Relaxed structures: Cmcm ZrSi2(021) on P6/mmm YGa2(11-20)

3 cells of ZrSi2(021) on 3 of YGa2(11-20), with [11-2] along [1-101]; the film is strained by −0.3% and −2.3% in the plane and +0.8% along its normal. The learned potential PET-MAD placed the film on the substrate, for up to three pairs of terminations. DFT then relaxed up to 6 Å on each side of the interface, with the rest of the substrate held and the rest of the film rigid, and the same atoms of each slab alone.

The strained slab of Cmcm ZrSi2(021) alone (48 Si and 24 Zr atoms), relaxed in r2SCAN+rVV10:
72
Lattice="4.1106 7.2119 0 -8.2213 7.2119 0 0 0 25.6" pbc="T T F"
Si 0.062 3.98 6.672
Si -2.679 6.384 6.672
Si -5.419 8.788 6.672
Si 2.604 6.753 7.089
Si -0.136 9.157 7.089
Si -2.877 11.561 7.089
Zr 0.254 1.483 7.77
Zr -2.486 3.887 7.77
Zr -5.226 6.291 7.77
Zr -0.133 6.447 7.936
Zr -2.873 8.851 7.936
Zr -5.614 11.255 7.936
Si 1.704 8.452 8.605
Si -1.037 10.856 8.605
Si -3.777 13.26 8.605
Si -0.049 3.849 8.996
Si -2.79 6.253 8.996
Si -5.53 8.657 8.996
Si 1.414 5.444 9.932
Si -1.326 7.848 9.932
Si -4.067 10.252 9.932
Si -0.471 0.699 10.348
Si -3.212 3.103 10.348
Si -5.952 5.507 10.348
Zr 1.348 2.686 11.01
Zr -1.392 5.09 11.01
Zr -4.132 7.494 11.01
Zr 1 7.7 11.313
Zr -1.741 10.104 11.313
Zr -4.481 12.508 11.313
Si -1.29 2.48 11.984
Si -4.03 4.884 11.984
Si -6.771 7.288 11.984
Si 0.977 4.989 12.32
Si -1.763 7.393 12.32
Si -4.504 9.797 12.32
Si 2.449 6.583 13.289
Si -0.292 8.987 13.289
Si -3.032 11.391 13.289
Si 0.607 1.879 13.623
Si -2.134 4.283 13.623
Si -4.874 6.687 13.623
Zr -0.315 6.269 14.299
Zr -3.055 8.673 14.299
Zr -5.796 11.077 14.299
Zr 2.08 8.894 14.57
Zr -0.66 11.297 14.57
Zr -3.401 13.701 14.57
Si -0.219 3.658 15.248
Si -2.96 6.062 15.248
Si -5.7 8.466 15.248
Si 2.025 6.137 15.666
Si -0.716 8.541 15.666
Si -3.456 10.945 15.666
Si -0.597 0.539 16.595
Si -3.338 2.943 16.595
Si -6.078 5.347 16.595
Si 1.735 3.108 16.966
Si -1.006 5.512 16.966
Si -3.746 7.916 16.966
Zr 0.823 7.515 17.685
Zr -1.917 9.919 17.685
Zr -4.657 12.323 17.685
Zr -0.928 2.887 17.856
Zr -3.668 5.291 17.856
Zr -6.409 7.695 17.856
Si 0.827 4.821 18.459
Si -1.913 7.225 18.459
Si -4.653 9.629 18.459
Si 3.374 7.604 18.927
Si 0.633 10.008 18.927
Si -2.107 12.411 18.927
